Relaxed point defects in SnBrCl (Pnma)

Each is one defect in a periodic cell, named by the atoms that it adds and removes. Nearby atoms may have rearranged, and its site needn't be the most stable one. Unless it was free, the lattice is the bulk crystal's, which may come from another functional.

One interstitial Cu atom (Br16Cl16CuSn16, charge +1), relaxed in r2SCAN+rVV10:
49
Lattice="-8.3002 -8.3607 0 8.3002 -8.3607 0 -8.3002 0 9.8171" pbc="T T T"
Cl -1.277 -15.63 0.53
Cl -1.231 -11.478 0.47
Cl -1.287 -7.372 0.535
Cl -1.299 -3.127 0.526
Cu -3.588 -11.508 0.617
Sn -7.161 -7.307 1.549
Sn 1.132 -7.304 1.543
Sn 1.111 -3.121 1.595
Br -4.202 -13.562 1.704
Br -4.206 -9.464 1.738
Br 4.181 -9.397 1.706
Br -4.1 -5.221 1.702
Sn 1.298 -11.482 1.773
Br 0.033 -13.561 3.208
Br -8.325 -9.381 3.204
Br 0.031 -9.441 3.226
Br -0.045 -5.263 3.2
Sn -2.958 -3.107 3.299
Sn -2.96 -15.75 3.378
Sn -2.921 -7.164 3.39
Sn -2.939 -11.459 3.565
Cl -5.41 -3.154 4.337
Cl -5.406 -11.518 4.42
Cl -5.402 -7.318 4.366
Cl 2.887 -7.306 4.362
Cl -11.212 -9.372 5.422
Cl -2.905 -5.25 5.427
Cl -2.897 -13.614 5.495
Cl -2.902 -9.377 5.482
Sn -5.399 -5.379 6.449
Sn -5.358 -13.579 6.549
Sn -5.379 -0.942 6.475
Br -8.288 -11.501 6.56
Sn -5.37 -9.447 6.558
Br 0.009 -7.353 6.588
Br -8.276 -7.273 6.581
Br -8.361 -3.146 6.611
Br -4.181 -11.501 8.134
Br -12.507 -7.351 8.125
Br -4.208 -7.315 8.114
Br -4.132 -3.124 8.062
Sn -9.403 -13.605 8.196
Sn -9.405 -9.41 8.188
Sn -1.193 -9.427 8.218
Sn -9.495 -5.23 8.214
Cl -7.017 -13.606 9.273
Cl -7.013 -9.404 9.267
Cl -7.064 -5.219 9.286
Cl -7.061 -1.089 9.284

One interstitial Cu atom (Br16Cl16CuSn16, charge +3), relaxed in r2SCAN+rVV10:
49
Lattice="-8.3002 -8.3607 0 8.3002 -8.3607 0 -8.3002 0 9.8171" pbc="T T T"
Cl -1.395 -11.073 0.18
Cl -1.275 -7.752 0.253
Cu -3.749 -11.41 0.431
Cl -1.288 -15.648 0.465
Cl -1.318 -3.132 0.514
Sn -7.12 -7.279 1.472
Sn 1.176 -3.082 1.487
Br -4.112 -13.481 1.594
Br -4.328 -9.47 1.741
Br -4.079 -5.175 1.692
Br 4.241 -9.451 1.767
Sn 1.377 -7.297 1.887
Sn 1.614 -11.571 2.035
Br 0.006 -13.565 3.145
Br -8.335 -9.343 3.108
Br -0.1 -5.328 3.146
Br 0.123 -9.436 3.242
Sn -2.973 -7.186 3.427
Sn -2.849 -3.112 3.364
Sn -2.867 -15.795 3.461
Sn -2.99 -11.555 3.486
Cl 2.864 -7.188 4.263
Cl -5.439 -11.53 4.399
Cl -5.439 -7.348 4.353
Cl -5.393 -3.213 4.378
Cl -2.84 -9.367 5.418
Cl -11.326 -9.297 5.381
Cl -2.941 -5.293 5.419
Cl -2.911 -13.66 5.468
Sn -5.256 -9.451 6.376
Sn -5.536 -0.887 6.485
Sn -5.358 -13.574 6.615
Br -8.546 -11.195 6.605
Br -0.063 -7.324 6.604
Sn -5.44 -5.363 6.561
Br -8.427 -3.178 6.602
Br -8.429 -7.561 6.676
Br -4.247 -3.071 7.895
Br -4.067 -11.543 8.078
Br -12.622 -7.373 8.137
Br -4.15 -7.299 8.101
Sn -1.272 -9.439 8.183
Sn -9.535 -13.766 8.287
Sn -9.569 -5.065 8.336
Sn -8.765 -9.396 8.45
Cl -7.097 -1.124 9.248
Cl -7.131 -13.465 9.255
Cl -6.592 -9.516 9.345
Cl -7.105 -5.243 9.277

One interstitial Cu atom (Br16Cl16CuSn16, charge -1), loosely relaxed in r2SCAN+rVV10:
49
Lattice="-8.3002 -8.3607 0 8.3002 -8.3607 0 -8.3002 0 9.8171" pbc="T T T"
Cu 2.943 -3.615 0.422
Cl -1.398 -3.207 0.412
Cl -1.179 -15.62 0.526
Cl -1.219 -11.508 0.474
Cl -1.183 -7.218 0.518
Br -4.162 -8.807 1.524
Sn 1.186 -11.486 1.637
Sn 1.249 -7.407 1.611
Sn -7.071 -7.197 1.629
Br 4.183 -5.926 1.602
Br 4.268 -9.517 1.756
Br -4.088 -5.132 1.766
Sn 1.062 -3.099 2.108
Sn -3.718 -11.486 2.381
Br 0.018 -13.479 3.235
Br -0.032 -9.45 3.181
Sn -2.905 -3.151 3.293
Br -8.259 -8.908 3.441
Sn -2.822 -7.304 3.398
Br 0.151 -5.574 3.39
Sn -2.817 -15.745 3.52
Cl -5.597 -11.416 4.305
Cl -5.331 -7.189 4.396
Cl -5.341 -3.113 4.417
Cl 2.928 -7.553 4.463
Cl -2.95 -13.549 5.307
Cl -2.906 -9.395 5.326
Cl -2.86 -5.185 5.539
Cl -11.177 -9.495 5.638
Sn -5.299 -13.591 6.407
Sn -5.257 -9.358 6.41
Sn -5.33 -5.288 6.443
Sn -5.354 -0.995 6.53
Br -8.331 -11.445 6.567
Br -8.263 -7.265 6.648
Br -8.314 -3.089 6.64
Br 0.064 -7.382 6.673
Br -4.164 -11.506 7.978
Br -4.174 -7.348 8.07
Br -12.513 -7.226 8.071
Sn -9.385 -13.586 8.212
Sn -9.385 -9.349 8.206
Br -4.095 -3.248 8.232
Sn -1.148 -9.435 8.345
Sn -9.485 -5.121 8.273
Cl -6.972 -13.488 9.219
Cl -6.976 -9.461 9.234
Cl -6.985 -5.171 9.308
Cl -7.068 -1.101 9.417

One interstitial Cu atom (Br16Cl16CuSn16, atomic moments summing to 0.6 μB), loosely relaxed in r2SCAN+rVV10:
49
Lattice="-8.3002 -8.3607 0 8.3002 -8.3607 0 -8.3002 0 9.8171" pbc="T T T"
Cl -1.206 -15.658 0.518
Cl -1.234 -11.49 0.513
Cl -1.214 -7.216 0.531
Cu 3.145 -3.902 0.459
Cl -1.25 -3.152 0.517
Br -4.166 -8.917 1.546
Br 4.198 -5.858 1.548
Sn 1.196 -7.392 1.61
Sn -7.104 -7.206 1.58
Sn 1.184 -11.488 1.686
Br 4.225 -9.483 1.77
Br -4.11 -5.154 1.754
Sn 1.142 -3.05 1.909
Sn -3.506 -11.465 2.543
Br 0.003 -13.54 3.231
Br -0.038 -9.419 3.213
Br -8.319 -9.178 3.328
Br 0.081 -5.289 3.273
Sn -2.974 -3.16 3.325
Sn -2.875 -7.285 3.412
Sn -2.861 -15.812 3.568
Cl -5.577 -11.417 4.274
Cl -5.371 -7.242 4.407
Cl -5.398 -3.116 4.428
Cl 2.901 -7.462 4.456
Cl -2.933 -13.531 5.314
Cl -2.904 -9.426 5.32
Cl -2.883 -5.169 5.532
Cl -11.214 -9.468 5.617
Sn -5.275 -13.544 6.428
Sn -5.24 -9.391 6.435
Sn -5.348 -5.296 6.452
Br -8.314 -11.448 6.619
Br -8.299 -7.269 6.614
Br 0.017 -7.327 6.61
Br -8.295 -3.106 6.631
Sn -5.404 -0.95 6.563
Br -4.106 -11.507 8.049
Br -4.142 -7.359 8.048
Br -12.494 -7.21 8.07
Sn -9.408 -13.576 8.217
Sn -9.399 -9.344 8.235
Sn -9.468 -5.131 8.242
Br -4.113 -3.191 8.247
Sn -1.142 -9.395 8.285
Cl -6.996 -13.529 9.277
Cl -6.99 -9.406 9.293
Cl -6.948 -5.239 9.282
Cl -7.032 -1.022 9.321

One interstitial Cu atom (Br16Cl16CuSn16, charge +2, atomic moments summing to 0.9 μB), relaxed in r2SCAN+rVV10:
49
Lattice="-8.3002 -8.3607 0 8.3002 -8.3607 0 -8.3002 0 9.8171" pbc="T T T"
Cu -3.617 -11.557 0.416
Cl -1.265 -11.452 0.362
Cl -1.286 -15.604 0.489
Cl -1.262 -7.428 0.482
Cl -1.35 -3.13 0.531
Sn -7.182 -7.286 1.505
Sn 1.136 -7.332 1.54
Sn 1.033 -3.116 1.607
Br -4.22 -9.642 1.716
Br 4.181 -9.42 1.712
Br -4.098 -5.201 1.691
Br -4.149 -13.434 1.763
Sn 1.495 -11.498 1.896
Br 0.038 -13.551 3.166
Br 0.068 -9.433 3.198
Br -8.385 -9.328 3.195
Br -0.113 -5.327 3.182
Sn -2.906 -3.114 3.291
Sn -2.942 -15.812 3.431
Sn -2.941 -7.138 3.424
Sn -2.871 -11.487 3.709
Cl -5.43 -7.33 4.338
Cl 2.873 -7.252 4.325
Cl -5.409 -3.175 4.322
Cl -5.367 -11.532 4.483
Cl -11.236 -9.315 5.384
Cl -2.912 -5.302 5.398
Cl -2.876 -13.682 5.506
Cl -2.898 -9.307 5.486
Sn -5.452 -5.464 6.447
Sn -5.48 -0.825 6.423
Br -8.255 -11.501 6.522
Sn -5.37 -13.565 6.594
Sn -5.385 -9.474 6.572
Br 0.054 -7.386 6.582
Br -8.172 -7.215 6.596
Br -8.397 -3.136 6.579
Br -4.117 -3.076 7.929
Br -4.145 -11.503 8.124
Br -12.546 -7.385 8.141
Br -4.236 -7.282 8.132
Sn -9.371 -13.588 8.187
Sn -9.324 -9.401 8.188
Sn -1.202 -9.409 8.204
Sn -9.482 -5.198 8.223
Cl -7.007 -13.578 9.259
Cl -6.968 -9.423 9.261
Cl -7.054 -5.119 9.298
Cl -7.073 -1.158 9.289
